Relaxed point defects in Al2NiO4 (Imma)

Each is one defect in a periodic cell, named by the atoms that it adds and removes. Nearby atoms may have rearranged, and its site needn't be the most stable one. Unless it was free, the lattice is the bulk crystal's, which may come from another functional.

One O vacancy (Al32Ni16O63), relaxed in r2SCAN+U:
111
Lattice="0 -11.2534 0 5.7348 -5.6267 -8.0659 0 11.2534 16.1318" pbc="T T T"
O 5.733 -14.161 -6.013
O 5.733 -5.533 -6.013
Al 5.732 -12.657 -4.976
Al 5.732 -7.037 -4.976
O 4.315 -9.847 -4.171
O 4.313 -4.22 -4.162
O 4.314 -12.663 -3.903
O 4.314 -7.031 -3.903
Al 5.724 -9.847 -3.087
Al 5.715 -4.22 -3.065
Al 4.292 -12.652 -2.015
O 2.855 -11.341 -1.993
O 5.729 -11.339 -2.048
O 2.855 -8.352 -1.993
O 5.729 -8.354 -2.048
Al 4.292 -7.041 -2.015
O 2.861 -5.713 -1.983
O 5.727 -5.718 -2.041
O 2.861 -2.727 -1.983
O 5.727 -2.722 -2.041
Al 2.749 -9.847 -0.918
Al 2.862 -4.22 -0.943
O 1.449 -7.063 -0.134
O 4.279 -7.035 -0.127
O 1.449 -1.377 -0.134
O 4.279 -1.405 -0.127
Ni 5.715 -11.246 -0.005
Ni 0.118 -11.115 -0.016
Ni 0.118 -8.579 -0.016
Ni 5.715 -8.448 -0.005
Ni 0.002 -5.648 0.003
Ni 5.734 -5.632 0.002
Ni 0.002 -2.792 0.003
Ni 5.734 -2.808 0.002
O 4.226 -9.847 0.125
O 1.444 -4.22 0.131
O 4.283 -4.22 0.129
Al 2.86 -7.038 0.943
Al 2.86 -1.402 0.943
Al 4.277 -9.847 2.008
O 2.82 -8.543 1.974
O 5.71 -8.528 2.043
O 0.002 -5.543 2.049
O 2.863 -5.545 1.982
O 5.732 -5.541 2.046
Al 1.43 -4.22 2.016
Al 4.3 -4.22 2.013
O 0.002 -2.897 2.049
O 2.863 -2.895 1.982
O 5.732 -2.899 2.046
O 2.82 0.103 1.974
O 5.71 0.088 2.043
Al 1.387 1.407 2.094
Al 5.728 -7.033 3.084
Al 5.728 -1.407 3.084
O 1.412 -4.22 3.903
O 4.314 -4.22 3.896
O 1.411 1.407 3.945
O 4.305 1.407 3.9
Ni 2.864 -5.626 4.034
Ni 2.864 -2.814 4.034
Ni 2.867 -0.004 4.045
Ni 2.867 2.817 4.045
O 1.414 -7.036 4.167
O 4.314 -7.032 4.166
O 1.414 -1.404 4.167
O 4.314 -1.408 4.166
Al 5.726 1.407 4.98
Al 4.307 -7.016 6.067
O 2.864 -5.709 6.081
O 2.864 -2.731 6.081
Al 1.431 -1.411 6.055
Al 4.307 -1.424 6.067
O 2.873 -0.093 6.094
O 2.873 2.907 6.094
Al 1.431 4.224 6.055
Al 2.863 -4.22 7.123
Al 2.872 1.407 7.124
O 4.322 -1.452 7.944
O 1.451 -1.417 7.939
O 1.451 4.23 7.939
O 4.322 4.265 7.944
O 1.438 -4.22 8.195
O 4.282 -4.22 8.197
O 1.448 1.407 8.192
O 4.295 1.407 8.192
Al 2.886 -1.417 8.999
Al 2.886 4.23 8.999
O 2.873 0.082 10.038
O 2.873 2.731 10.038
Al 1.418 -4.22 10.081
Al 4.283 -4.22 10.076
O 2.858 -2.903 10.051
Al 1.437 1.407 10.073
Al 4.302 1.407 10.076
O 2.858 5.716 10.051
O 1.42 1.407 11.954
O 1.405 7.033 11.964
Ni 2.866 -0.001 12.091
Ni 2.866 2.815 12.091
Ni 2.861 5.628 12.098
Ni 2.861 8.438 12.098
O 1.413 -1.409 12.22
O 1.413 4.222 12.22
Al 0.004 1.407 13.03
Al 1.43 -1.405 14.106
O 0.001 -0.08 14.073
O 0.001 2.893 14.073
Al 1.43 4.218 14.106
O 0 5.537 14.083
O 0 8.53 14.083
